Relaxed structures: Amm2 BaTiO3(010) on F-43m ZnS(100)

4 cells of BaTiO3(010) on 6 of ZnS(100), with [100] along [01-1]; the film is strained by +0.2% and −4.4% in the plane and +2.3% along its normal. The learned potential PET-MAD placed the film on the substrate, for up to three pairs of terminations. DFT then relaxed up to 6 Å on each side of the interface, with the rest of the substrate held and the rest of the film rigid, and the same atoms of each slab alone.

The strained slab of Amm2 BaTiO3(010) alone (28 Ba, 84 O and 28 Ti atoms), relaxed in r2SCAN+rVV10:
140
Lattice="0 7.595 0 -11.3925 -3.7975 0 0 0 33.6" pbc="T T F"
O -7.58 -0.056 6.922
O -1.884 -0.056 6.922
O -7.58 3.741 6.922
O -1.884 3.742 6.922
Ba -8.98 -1.955 8.028
O -5.891 -1.955 8.029
Ba -8.98 1.843 8.029
O -5.891 1.843 8.028
Ba -3.284 1.843 8.027
O -0.195 1.843 8.028
Ba -3.284 5.64 8.029
O -0.194 5.64 8.029
Ti -0.658 -0.056 8.15
Ti -0.658 3.741 8.15
Ti -6.354 -0.056 8.15
Ti -6.354 3.741 8.15
O -10.267 -0.057 9.564
O -7.473 -0.056 9.582
O -4.57 -0.056 9.564
O -1.777 -0.056 9.583
O -10.267 3.741 9.564
O -7.473 3.741 9.583
O -4.57 3.741 9.564
O -1.777 3.741 9.583
O -8.847 -1.956 10.996
Ba -6.117 -1.954 11.029
Ti -9.075 -0.057 10.986
Ti -3.379 -0.056 10.986
O -8.847 1.842 10.996
Ba -6.117 1.843 11.029
O -3.151 1.842 10.996
Ba -0.421 1.843 11.029
Ti -9.075 3.741 10.986
Ti -3.379 3.741 10.986
O -3.151 5.639 10.996
Ba -0.421 5.641 11.029
O -10.308 -0.058 12.389
O -4.612 -0.058 12.389
O -10.309 3.74 12.389
O -4.612 3.74 12.389
O -7.45 -0.057 12.512
O -1.754 -0.057 12.512
O -7.45 3.74 12.512
O -1.754 3.74 12.512
Ba -8.974 -1.956 13.9
O -5.995 -1.96 13.901
Ti -6.218 -0.043 13.902
Ti -0.522 -0.043 13.902
Ba -8.974 1.842 13.9
O -5.995 1.838 13.901
Ba -3.278 1.842 13.9
O -0.299 1.838 13.901
Ti -6.218 3.755 13.902
Ti -0.522 3.755 13.902
Ba -3.278 5.639 13.9
O -0.299 5.635 13.901
O -7.439 -0.069 15.306
O -1.743 -0.069 15.306
O -7.439 3.728 15.306
O -1.743 3.728 15.306
O -10.288 -0.07 15.395
O -4.592 -0.07 15.395
O -10.288 3.728 15.395
O -4.592 3.728 15.395
O -8.844 -1.96 16.799
Ba -6.126 -1.956 16.798
Ti -9.066 -0.043 16.8
Ti -3.37 -0.043 16.8
O -8.844 1.838 16.799
Ba -6.126 1.842 16.798
O -3.147 1.838 16.799
Ba -0.43 1.842 16.798
Ti -9.066 3.755 16.8
Ti -3.37 3.755 16.8
O -3.147 5.635 16.799
Ba -0.43 5.639 16.798
O -10.287 -0.069 18.204
O -4.591 -0.069 18.204
O -10.287 3.728 18.204
O -4.591 3.728 18.204
O -7.44 -0.07 18.293
O -1.744 -0.07 18.293
O -7.44 3.728 18.293
O -1.744 3.728 18.293
Ba -8.974 -1.956 19.696
O -5.995 -1.96 19.698
Ti -6.218 -0.043 19.698
Ti -0.522 -0.043 19.698
Ba -8.974 1.842 19.696
O -5.995 1.838 19.698
Ba -3.278 1.842 19.696
O -0.299 1.838 19.698
Ti -6.218 3.755 19.698
Ti -0.522 3.755 19.698
Ba -3.278 5.639 19.696
O -0.299 5.635 19.698
O -7.439 -0.069 21.102
O -1.743 -0.069 21.102
O -7.439 3.728 21.102
O -1.743 3.728 21.102
O -10.288 -0.07 21.191
O -4.592 -0.07 21.191
O -10.288 3.728 21.191
O -4.592 3.728 21.191
O -8.841 -1.965 22.6
Ba -6.113 -1.963 22.562
Ti -9.072 -0.064 22.614
Ti -3.376 -0.064 22.614
O -8.841 1.832 22.6
Ba -6.113 1.835 22.562
O -3.145 1.832 22.6
Ba -0.417 1.834 22.562
Ti -9.072 3.734 22.614
Ti -3.376 3.734 22.614
O -3.145 5.63 22.6
Ba -0.417 5.632 22.562
O -10.258 -0.066 24.031
O -7.469 -0.067 24.026
O -4.562 -0.066 24.031
O -1.773 -0.067 24.026
O -10.258 3.732 24.031
O -7.469 3.731 24.026
O -4.562 3.732 24.031
O -1.773 3.731 24.026
Ti -6.348 -0.063 25.449
Ti -0.651 -0.063 25.449
Ti -6.348 3.735 25.449
Ti -0.651 3.735 25.449
Ba -8.975 -1.962 25.589
Ba -8.975 1.835 25.589
O -5.88 1.834 25.577
Ba -3.278 1.835 25.589
O -0.184 1.834 25.577
O -5.88 5.632 25.577
Ba -3.278 5.633 25.589
O -0.184 5.631 25.577
O -7.56 -0.064 26.69
O -1.864 -0.064 26.69
O -7.56 3.734 26.69
O -1.864 3.734 26.69

The interface (28 Ba, 84 O, 42 S, 28 Ti and 42 Zn atoms), relaxed in r2SCAN+rVV10:
224
Lattice="0 7.595 0 -11.3925 -3.7975 0 0 0 51.84" pbc="T T F"
Zn -9.499 -1.897 6.662
Zn -5.702 1.901 6.662
Zn -1.904 5.698 6.662
S -7.39 -1.896 6.858
S -11.188 1.901 6.858
S -7.809 1.901 6.862
S -3.593 1.901 6.858
S -0.214 1.901 6.862
S -4.012 5.699 6.862
Zn -7.597 0.001 8.249
Zn -3.8 0.003 8.248
Zn -0.002 0.001 8.249
Zn -7.597 3.801 8.248
Zn -3.799 3.799 8.249
Zn -0.002 3.801 8.248
S -9.496 -0.014 9.599
S -5.698 0.018 9.601
S -1.901 -0.014 9.599
S -9.496 3.815 9.601
S -5.699 3.783 9.599
S -1.901 3.815 9.601
Zn -5.696 -1.899 10.939
Zn -9.493 1.899 10.939
Zn -1.898 1.899 10.939
Zn -9.493 -1.897 10.96
Zn -5.696 1.901 10.96
Zn -1.898 5.698 10.96
S -7.595 -1.899 12.283
S -7.595 1.899 12.283
S -3.797 1.899 12.283
S 0 1.899 12.283
S -3.797 5.696 12.283
S 0 5.696 12.283
Zn -7.595 0 13.625
Zn -3.797 0 13.625
Zn 0 0 13.625
Zn -7.595 3.798 13.625
Zn -3.797 3.797 13.625
Zn 0 3.798 13.625
S -9.494 0 14.968
S -5.696 0 14.968
S -1.899 0 14.968
S -9.494 3.798 14.968
S -5.696 3.797 14.968
S -1.899 3.798 14.968
Zn -9.494 -1.899 16.31
Zn -5.696 -1.899 16.31
Zn -9.494 1.899 16.31
Zn -5.696 1.899 16.31
Zn -1.899 1.899 16.31
Zn -1.899 5.696 16.31
S -7.595 -1.899 17.653
S -7.595 1.899 17.653
S -3.797 1.899 17.653
S 0 1.899 17.653
S -3.797 5.696 17.653
S 0 5.696 17.653
Zn -7.602 0 18.999
Zn -3.778 0 18.977
Zn -11.367 3.797 19
Zn -7.616 3.797 19.018
Zn -3.809 3.798 19.001
Zn -0.006 3.797 18.974
S -9.529 0 20.308
S -5.666 -0.002 20.287
S -5.696 3.796 20.334
S -1.885 3.797 20.349
S -1.89 0 20.355
S -9.516 3.797 20.381
Zn -5.694 -1.866 21.653
Zn -9.528 -1.849 21.704
Zn -9.528 1.847 21.705
Zn -5.694 1.863 21.653
Zn -1.878 1.898 21.695
Zn -1.877 5.696 21.695
S -7.587 -1.685 22.971
S -7.587 1.679 22.971
S -3.814 2.044 23.067
S -3.813 5.547 23.066
S -0.002 1.798 23.166
S -0.002 5.798 23.168
Zn -7.602 3.794 23.454
Zn -3.19 -0.002 23.605
Zn -0.837 3.798 23.737
O -1.994 3.794 25.287
O -2.419 -0.005 25.407
O -8.01 3.792 25.399
O -8.186 -0.004 25.574
Ba -9.594 -1.939 26.08
Ba -9.592 1.93 26.093
Ba -3.799 1.962 26.415
Ba -3.799 5.623 26.414
O -6.445 -1.908 26.598
O -6.445 1.898 26.599
Ti -6.899 -0.005 26.737
Ti -1.177 -0.005 26.745
O -0.796 1.864 26.688
O -0.795 5.721 26.689
Ti -6.847 3.793 26.78
Ti -1.062 3.792 26.824
O -10.765 -0.006 27.939
O -5.067 -0.006 28.002
O -10.816 3.793 27.996
O -5.142 3.792 28.045
O -2.371 3.792 28.038
O -2.329 -0.005 28.102
O -8.041 3.792 28.09
O -7.962 -0.005 28.198
Ti -9.594 -0.005 29.426
Ti -9.643 3.793 29.418
O -9.422 -1.905 29.51
Ba -6.681 -1.903 29.548
Ti -3.936 -0.005 29.452
O -9.423 1.894 29.508
Ba -6.681 1.895 29.548
O -3.705 1.9 29.493
Ti -3.936 3.792 29.496
O -3.705 5.683 29.494
Ba -0.96 1.887 29.556
Ba -0.96 5.699 29.556
O -10.87 -0.006 30.838
O -5.171 -0.007 30.861
O -10.875 3.791 30.856
O -5.161 3.791 30.885
O -8.013 -0.006 31.016
O -2.309 -0.006 31.004
O -7.995 3.791 31.004
O -2.315 3.791 30.993
Ba -9.531 -1.905 32.387
O -6.552 -1.909 32.389
Ti -6.774 0.008 32.389
Ti -1.078 0.008 32.389
Ba -9.531 1.893 32.387
O -6.552 1.889 32.389
Ba -3.834 1.893 32.387
O -0.856 1.889 32.389
Ti -6.774 3.806 32.389
Ti -1.078 3.806 32.389
Ba -3.834 5.69 32.387
O -0.856 5.686 32.389
O -7.996 -0.018 33.794
O -2.299 -0.018 33.794
O -7.996 3.779 33.794
O -2.299 3.779 33.794
O -10.845 -0.019 33.883
O -5.148 -0.019 33.883
O -10.845 3.779 33.883
O -5.148 3.779 33.883
O -9.4 -1.908 35.287
Ba -6.682 -1.905 35.286
Ti -9.623 0.008 35.287
Ti -3.926 0.008 35.287
O -9.4 1.889 35.287
Ba -6.682 1.893 35.286
O -3.704 1.889 35.287
Ba -0.986 1.893 35.286
Ti -9.623 3.806 35.287
Ti -3.926 3.806 35.287
O -3.704 5.686 35.287
Ba -0.986 5.69 35.286
O -10.844 -0.018 36.692
O -5.148 -0.018 36.692
O -10.844 3.779 36.692
O -5.148 3.779 36.692
O -7.996 -0.019 36.781
O -2.3 -0.019 36.781
O -7.996 3.779 36.781
O -2.3 3.779 36.781
Ba -9.531 -1.905 38.184
O -6.552 -1.909 38.185
Ti -6.774 0.008 38.186
Ti -1.078 0.008 38.186
Ba -9.531 1.893 38.184
O -6.552 1.889 38.185
Ba -3.834 1.893 38.184
O -0.856 1.889 38.185
Ti -6.774 3.806 38.186
Ti -1.078 3.806 38.186
Ba -3.834 5.69 38.184
O -0.856 5.686 38.185
O -7.996 -0.018 39.59
O -2.299 -0.018 39.59
O -7.996 3.779 39.59
O -2.299 3.779 39.59
O -10.845 -0.019 39.679
O -5.148 -0.019 39.679
O -10.845 3.779 39.679
O -5.148 3.779 39.679
Ba -6.67 -1.912 41.05
Ba -6.67 1.886 41.05
Ba -0.974 1.886 41.05
Ba -0.974 5.683 41.05
O -9.398 -1.914 41.088
Ti -9.629 -0.012 41.102
Ti -3.932 -0.012 41.102
O -9.398 1.883 41.088
O -3.701 1.883 41.088
Ti -9.629 3.785 41.102
Ti -3.932 3.785 41.102
O -3.701 5.681 41.088
O -10.815 -0.014 42.519
O -8.025 -0.016 42.513
O -5.118 -0.014 42.519
O -2.329 -0.016 42.513
O -10.815 3.783 42.519
O -8.025 3.782 42.513
O -5.118 3.783 42.519
O -2.329 3.782 42.513
Ti -6.904 -0.012 43.936
Ti -1.208 -0.012 43.936
Ti -6.904 3.786 43.936
Ti -1.208 3.786 43.936
Ba -9.531 -1.911 44.077
O -6.437 -1.912 44.065
Ba -9.531 1.887 44.077
O -6.437 1.885 44.065
Ba -3.835 1.887 44.077
O -0.74 1.885 44.065
Ba -3.835 5.684 44.077
O -0.74 5.683 44.065
O -8.116 -0.013 45.178
O -2.42 -0.013 45.178
O -8.116 3.785 45.178
O -2.42 3.785 45.178
